Relaxed surfaces of AlSi2VTi2Fe6 (Immm)

Miller indices refer to the conventional cell with roughly a = 4.0 Å, b = 12.0 Å, c = 5.6 Å. A slab's termination, or an adsorbate's site, needn't be the most stable one. Unless it was free, the lattice is the bulk crystal's, which may come from another functional.

A (010) slab (2 Al, 12 Fe, 4 Si, 4 Ti and 2 V atoms), relaxed in r2SCAN+rVV10:
24
Lattice="3.9829 0 0 0 5.6487 0 0 0 24.6821" pbc="T T F"
Ti 0 2.824 7.28
Si 0 0 7.359
Fe 1.991 1.274 7.441
Fe 1.991 4.375 7.441
Fe 0 1.373 9.341
Al 1.991 2.824 9.32
Fe 0 4.276 9.341
V 1.991 0 9.363
Si 0 0 11.35
Fe 1.991 1.383 11.346
Ti 0 2.824 11.338
Fe 1.991 4.265 11.346
Ti 1.991 0 13.344
Fe 0 1.441 13.336
Si 1.991 2.824 13.332
Fe 0 4.208 13.336
Fe 1.991 1.452 15.341
V 0 2.824 15.32
Fe 1.991 4.197 15.341
Al 0 0 15.363
Fe 0 1.55 17.241
Fe 0 4.098 17.241
Si 1.991 2.824 17.323
Ti 1.991 0 17.402

A (100) slab (6 Al, 36 Fe, 12 Si, 12 Ti and 6 V atoms), relaxed in r2SCAN+rVV10:
72
Lattice="5.6487 0 0 0 11.9606 0 0 0 24.6573" pbc="T T F"
Al 0 0 7.195
Ti 2.824 4.012 7.269
Ti 2.824 7.948 7.269
V 2.824 0 7.429
Fe 1.4 2.021 7.434
Fe 4.248 2.021 7.434
Si 0 3.95 7.359
Fe 1.248 5.98 7.446
Fe 4.4 5.98 7.446
Si 0 8.01 7.359
Fe 1.4 9.939 7.434
Fe 4.248 9.939 7.434
Fe 1.485 0 9.315
Fe 4.164 0 9.315
Ti 0 1.988 9.333
Si 2.824 2.03 9.324
Fe 1.401 3.995 9.341
Fe 4.248 3.995 9.341
Al 2.824 5.98 9.321
Fe 1.401 7.965 9.341
Fe 4.248 7.965 9.341
Si 2.824 9.93 9.324
Ti 0 9.972 9.333
V 0 5.98 9.362
Al 0 0 11.33
V 2.824 0 11.321
Fe 1.45 1.989 11.33
Fe 4.199 1.989 11.33
Si 0 3.979 11.335
Ti 2.824 3.993 11.334
Si 0 7.982 11.335
Ti 2.824 7.968 11.334
Fe 1.45 9.972 11.33
Fe 4.199 9.972 11.33
Fe 1.35 5.98 11.351
Fe 4.299 5.98 11.351
Fe 1.475 0 13.307
Fe 4.174 0 13.307
Ti 0 1.987 13.323
Si 2.824 2.002 13.322
Fe 1.375 3.992 13.327
Fe 4.274 3.992 13.327
V 0 5.98 13.336
Al 2.824 5.98 13.327
Fe 1.375 7.969 13.327
Fe 4.274 7.969 13.327
Ti 0 9.973 13.323
Si 2.824 9.959 13.322
Al 0 0 15.336
V 2.824 0 15.295
Fe 1.423 1.985 15.316
Fe 4.225 1.985 15.316
Si 0 3.95 15.333
Ti 2.824 3.992 15.324
Fe 1.339 5.98 15.342
Fe 4.31 5.98 15.342
Si 0 8.011 15.333
Ti 2.824 7.969 15.324
Fe 1.423 9.976 15.316
Fe 4.225 9.976 15.316
Fe 1.576 0 17.211
Fe 4.073 0 17.211
Fe 1.424 3.959 17.223
Fe 4.225 3.959 17.223
V 0 5.98 17.229
Fe 1.424 8.002 17.223
Fe 4.225 8.002 17.223
Si 2.824 2.03 17.298
Si 2.824 9.93 17.298
Ti 0 1.968 17.389
Ti 0 9.993 17.389
Al 2.824 5.98 17.462

A (132) slab (6 Al, 36 Fe, 12 Si, 12 Ti and 6 V atoms), relaxed in r2SCAN+rVV10:
72
Lattice="6.907 0 0 0.013 9.7654 0 0 0 24.767" pbc="T T F"
Ti 0.024 4.855 7.33
Al 4.616 6.501 7.258
Ti 2.292 8.135 7.329
Si 0.01 0.004 7.411
V 4.598 1.619 7.446
Si 2.294 3.23 7.405
Fe 4.711 8.991 7.429
Fe 2.239 0.885 7.456
Fe 0.023 2.374 7.499
Fe 4.534 4.022 7.515
Fe 2.357 5.591 7.526
Fe 6.902 7.389 7.481
Fe 5.741 0.833 9.379
Ti 1.147 1.613 9.421
Fe 3.495 2.446 9.358
Si 5.77 3.252 9.388
Fe 1.145 4.078 9.368
V 3.464 4.878 9.375
Fe 5.755 5.655 9.375
Si 1.149 6.493 9.359
Fe 3.426 7.283 9.398
Ti 5.754 8.117 9.383
Fe 1.164 8.91 9.415
Al 3.451 9.742 9.376
Fe 2.331 5.721 11.335
Fe 2.272 0.758 11.443
Ti 4.598 1.612 11.395
Fe 6.889 2.407 11.429
Al 2.3 3.244 11.393
Fe 4.62 4.069 11.367
Ti 6.906 4.867 11.378
Si 4.614 6.487 11.378
Fe 0.023 7.323 11.36
V 2.31 8.114 11.37
Fe 4.591 8.914 11.406
Si 6.908 9.745 11.392
Fe 3.471 7.317 13.338
Fe 1.181 8.966 13.324
Fe 5.768 0.81 13.361
V 1.143 1.61 13.396
Fe 3.429 2.401 13.407
Si 5.746 3.237 13.389
Fe 1.121 4.003 13.432
Ti 3.453 4.856 13.389
Fe 5.74 5.655 13.4
Al 1.152 6.48 13.374
Ti 5.762 8.112 13.372
Si 3.465 9.744 13.375
Ti 2.305 8.111 15.346
Fe 2.288 0.814 15.352
Ti 4.606 1.607 15.384
Fe 0.027 2.441 15.369
Si 2.303 3.231 15.408
Fe 4.605 4.069 15.392
V 6.896 4.846 15.392
Fe 2.308 5.646 15.399
Si 4.589 6.472 15.379
Fe 6.865 7.278 15.409
Fe 4.618 8.891 15.388
Al 0.014 9.747 15.391
Fe 1.096 4.133 17.241
Fe 5.649 0.733 17.338
Fe 3.457 2.335 17.286
Fe 5.825 5.701 17.252
Fe 3.429 7.35 17.268
V 5.761 8.105 17.321
Fe 1.214 8.839 17.311
Ti 1.161 1.589 17.438
Ti 3.428 4.869 17.436
Si 1.159 6.494 17.362
Si 3.442 9.72 17.356
Al 5.744 3.223 17.509

A (110) slab (3 Al, 18 Fe, 6 Si, 6 Ti and 3 V atoms), relaxed in r2SCAN+rVV10 with the first 16 atoms held:
36
Lattice="5.6487 0 0 -2.8243 6.3032 0 0 0 25.4081" pbc="T T F"
Ti 0 1.26 10.497
Si 2.824 1.269 10.5
Fe -1.378 3.157 11.129
Fe 1.378 3.157 11.129
V 0 5.045 11.758
Al 2.824 5.045 11.758
Fe 1.446 0.629 12.386
Fe 4.203 0.629 12.386
Si 0 2.517 13.015
Ti 2.824 2.526 13.018
Fe -1.346 4.416 13.647
Fe 1.346 4.416 13.647
Ti 0 0.002 14.276
Si 2.824 0.011 14.279
Fe 1.378 1.899 14.908
Fe 4.27 1.899 14.908
Fe -1.206 4.375 7.53
Fe 1.206 4.375 7.53
Al 2.824 6.278 7.827
V 2.824 0.043 8.077
Fe 1.386 1.878 8.637
Fe 4.262 1.878 8.637
Ti 2.824 3.775 9.165
Si 0 3.747 9.331
Fe -1.347 5.678 9.867
Fe 1.347 5.678 9.867
V 0 3.799 15.506
Al 2.824 3.781 15.527
Fe -1.407 5.712 16.184
Fe 1.407 5.712 16.184
Si 0 1.322 16.776
Ti 2.824 1.284 16.948
Fe -1.328 3.22 17.336
Fe 1.328 3.22 17.336
Si 0 4.955 17.929
Ti 2.824 5 18.024

A (110) slab (6 Al, 36 Fe, 12 Si, 12 Ti and 6 V atoms), relaxed in r2SCAN+rVV10:
72
Lattice="5.6487 0 0 0 12.6063 0 0 0 26.0367" pbc="T T F"
Fe 1.593 11.92 7.569
Fe 4.056 11.92 7.569
Ti 0 1.158 7.909
Si 2.824 1.276 8.02
Ti 2.824 7.691 7.988
Si 0 7.69 8.134
Fe 1.416 9.455 8.636
Fe 4.232 9.455 8.636
Fe 1.406 3.065 8.67
Fe 4.242 3.065 8.67
Al 2.824 5.009 9.099
V 0 4.963 9.168
Al 0 11.33 9.276
V 2.824 11.339 9.299
Fe 1.41 6.936 9.823
Fe 4.239 6.936 9.823
Fe 1.421 0.609 9.891
Fe 4.228 0.609 9.891
Si 0 2.496 10.464
Ti 2.824 2.517 10.481
Ti 0 8.839 10.534
Si 2.824 8.83 10.497
Fe 1.333 4.443 11.061
Fe 4.316 4.443 11.061
Fe 1.472 10.702 11.19
Fe 4.177 10.702 11.19
Si 0 6.329 11.75
Ti 2.824 6.301 11.728
Si 2.824 0.008 11.778
Ti 0 12.6 11.775
Fe 1.373 1.904 12.376
Fe 4.275 1.904 12.376
Fe 1.451 8.195 12.409
Fe 4.198 8.195 12.409
V 0 3.793 12.979
Al 2.824 3.798 12.974
Al 0 10.078 13.063
V 2.824 10.083 13.058
Fe 1.374 5.681 13.628
Fe 4.275 5.681 13.628
Fe 1.451 11.972 13.661
Fe 4.198 11.972 13.661
Si 0 1.261 14.259
Ti 2.824 1.276 14.261
Si 2.824 7.547 14.287
Ti 0 7.575 14.308
Fe 1.353 3.174 14.847
Fe 4.296 3.174 14.847
Fe 1.491 9.433 14.976
Fe 4.157 9.433 14.976
Si 0 5.046 15.54
Ti 2.824 5.037 15.503
Ti 0 11.359 15.556
Si 2.824 11.38 15.573
Fe 1.403 0.66 16.145
Fe 4.246 0.66 16.145
Fe 1.414 6.94 16.214
Fe 4.234 6.94 16.214
V 0 2.536 16.737
Al 2.824 2.546 16.761
Al 0 8.867 16.938
V 2.824 8.913 16.869
Fe 1.408 4.421 17.401
Fe 4.241 4.421 17.401
Fe 1.418 10.811 17.367
Fe 4.231 10.811 17.367
Si 2.824 6.186 17.903
Ti 0 6.185 18.049
Si 0 12.6 18.016
Ti 2.824 0.112 18.128
Fe 1.232 1.956 18.468
Fe 4.417 1.956 18.468

A (010) slab (3 Al, 18 Fe, 6 Si, 6 Ti and 3 V atoms), relaxed in r2SCAN+rVV10 with the first 16 atoms held:
36
Lattice="3.9829 0 0 0 5.6487 0 0 0 30.6624" pbc="T T F"
Ti 0 2.824 11.342
Si 0 0 11.352
Ti 1.991 0 13.34
Fe 0 1.446 13.342
Si 1.991 2.824 13.33
Fe 0 4.203 13.342
Al 0 0 15.331
Fe 1.991 1.478 15.331
V 0 2.824 15.331
Fe 1.991 4.171 15.331
Ti 1.991 0 17.323
Fe 0 1.446 17.321
Si 1.991 2.824 17.332
Fe 0 4.203 17.321
Si 0 0 19.311
Ti 0 2.824 19.32
Ti 0 2.824 7.282
Si 0 0 7.361
Fe 1.991 1.274 7.442
Fe 1.991 4.375 7.442
Fe 0 1.372 9.344
Al 1.991 2.824 9.32
Fe 0 4.277 9.344
V 1.991 0 9.362
Fe 1.991 1.383 11.347
Fe 1.991 4.265 11.347
Fe 1.991 1.383 19.316
Fe 1.991 4.265 19.316
V 1.991 0 21.3
Fe 0 1.372 21.319
Al 1.991 2.824 21.342
Fe 0 4.277 21.319
Fe 1.991 1.274 23.221
Fe 1.991 4.375 23.221
Si 0 0 23.302
Ti 0 2.824 23.38
